Relaxed surfaces of V2LaBiO8 (I-4)

Miller indices refer to the conventional cell with roughly a = 5.2 Å, c = 11.8 Å. A slab's termination, or an adsorbate's site, needn't be the most stable one. Unless it was free, the lattice is the bulk crystal's, which may come from another functional.

A (001) slab (2 Bi, 2 La, 16 O and 4 V atoms), relaxed in r2SCAN with the first 10 atoms held:
24
Lattice="5.1629 0 0 0 5.1629 0 0 0 26.3158" pbc="T T F"
V 0 0 11.673
La 2.581 2.581 11.673
O 1.282 0.668 12.605
O 3.881 4.495 12.605
O 3.884 1.872 13.711
O 1.279 3.29 13.711
Bi 2.581 0 14.618
V 0 2.581 14.618
O 0.709 1.303 15.526
O 4.454 3.86 15.526
O 3.737 0.794 7.902
O 1.426 4.369 7.902
V 2.581 0 8.807
Bi 0 2.581 8.889
O 1.761 1.313 9.706
O 3.402 3.85 9.706
O 4.472 1.298 10.755
O 0.691 3.865 10.755
O 3.348 1.265 16.597
O 1.815 3.898 16.597
La 0 0 17.504
V 2.581 2.581 17.482
O 1.402 1.83 18.418
O 3.761 3.333 18.418

A (100) slab (4 Bi, 4 La, 32 O and 8 V atoms), relaxed in r2SCAN with the first 16 atoms held:
48
Lattice="5.1629 0 0 0 11.7813 0 0 0 25.9895" pbc="T T F"
La 2.581 0 11.704
Bi 0 2.945 11.704
V 2.581 5.891 11.704
V 0 8.836 11.704
O 1.3 4.959 12.372
O 3.884 9.744 12.413
O 4.495 0.932 13.004
O 1.872 2.038 13.007
O 3.249 6.823 12.986
O 0.709 7.928 12.983
O 3.86 3.853 13.576
O 1.282 10.849 13.618
V 0 0 14.285
V 2.581 2.945 14.285
La 0 5.891 14.285
Bi 2.581 8.836 14.285
O 0.479 11.077 8.002
O 3.643 1.511 8.126
O 0.367 7.89 8.09
O 3.682 4.249 8.467
Bi 1.668 9.346 8.635
V 4.677 0.325 8.975
V 2.856 2.927 9.028
O 1.252 3.438 9.115
La 0.024 5.963 9.203
O 3.546 11.082 9.691
O 0.506 0.909 10.247
O 1.994 6.674 10.323
O 3.249 2.356 10.624
O 4.49 7.794 10.626
O 1.158 9.788 10.741
O 3.917 4.98 11.12
O 3.828 10.87 14.869
O 1.424 3.897 15.249
O 3.254 1.903 15.364
O 4.495 8.247 15.365
O 0.587 0.784 15.667
O 2.075 6.8 15.742
O 4.199 5.191 16.298
La 2.557 0.073 16.786
O 1.33 9.329 16.875
V 3.067 6.216 17.015
V 4.889 8.818 16.961
Bi 0.913 3.456 17.355
O 4.062 10.139 17.522
O 2.214 2 17.899
O 4.101 7.402 17.863
O 2.102 5.186 17.987

A (101) slab (3 Bi, 3 La, 24 O and 6 V atoms), relaxed in r2SCAN with the first 12 atoms held:
36
Lattice="5.1629 0 0 -2.5814 6.4315 0 0 0 28.6441" pbc="T T F"
Bi 2.581 6.021 12.549
O 3.863 1.701 12.745
O 1.914 3.655 12.931
O -0.709 4.666 13.377
V 2.581 2.287 13.731
O 1.3 1.165 13.968
O 1.279 6.101 14.628
V 0 4.985 14.913
O 3.249 2.626 15.279
O 0.709 3.64 15.72
O -1.279 5.531 15.927
La 0 1.251 16.095
O 3.524 3.534 7.893
Bi -0.038 1.618 8.085
O 1.99 5.824 8.229
O 1.854 0.479 8.721
V 2.481 4.345 8.902
O 1.069 3.263 9.145
O 4.022 1.676 9.92
V 2.595 0.648 10.217
O 3.206 4.588 10.476
O 0.673 5.698 10.999
O 1.372 1.229 11.251
La -0.009 3.369 11.359
Bi 2.598 3.865 17.291
O 1.324 6.138 17.584
O 1.881 1.647 17.662
O -0.79 2.737 18.259
V 2.552 0.255 18.463
O -1.335 5.559 18.563
O 1.476 3.961 19.448
V -0.001 3.069 19.787
O 3.014 0.39 20.073
O 0.402 1.617 20.549
La 2.621 5.761 20.502
O -0.92 3.991 20.864

A (112) slab (4 Bi, 4 La, 32 O and 8 V atoms), relaxed in r2SCAN with the first 21 atoms held:
48
Lattice="6.9302 0 0 0 7.3014 0 0 0 28.2849" pbc="T T F"
O 4.602 6.867 11.915
O 2.063 5.923 12.474
V 3.084 0 12.596
V 6.549 1.825 12.596
La 3.084 3.651 12.596
Bi 6.549 5.476 12.596
O 0.603 3.231 12.732
O 5.037 2.228 13.313
O 0.178 0.42 13.417
O 4.595 5.073 14.026
O 3.15 0.434 14.259
O 0.597 5.029 14.839
O 2.679 3.217 15.019
O 0.14 2.272 15.577
La 1.161 0 15.699
Bi 4.626 1.825 15.699
V 1.161 3.651 15.699
V 4.626 5.476 15.699
O 5.61 6.882 15.835
O 3.114 5.879 16.416
O 5.185 4.07 16.52
O 1.143 5.354 7.979
O 4.627 4.927 8.61
O 6.569 3.03 8.892
O 3.98 2.122 9.23
V 5.066 3.53 9.446
V 1.504 5.498 9.521
La 4.943 7.116 9.527
O 2.64 6.818 9.646
Bi 1.63 1.941 9.652
O 2.048 3.944 10.298
O 0.04 6.022 10.342
O 6.537 1.388 10.943
O 5.056 4.025 11.131
O 2.503 1.393 11.708
O 2.718 1.472 17.106
O 1.206 4.103 17.33
O 5.635 1.366 17.891
O 0.776 6.717 18.105
La 6.185 3.492 18.711
Bi 2.882 5.694 18.695
O 5.118 5.778 18.727
V 2.737 1.869 18.811
V 6.172 7.24 18.781
O 3.822 3.18 19.119
O 1.244 2.366 19.39
O 3.197 0.372 19.546
O 6.373 0.346 20.308
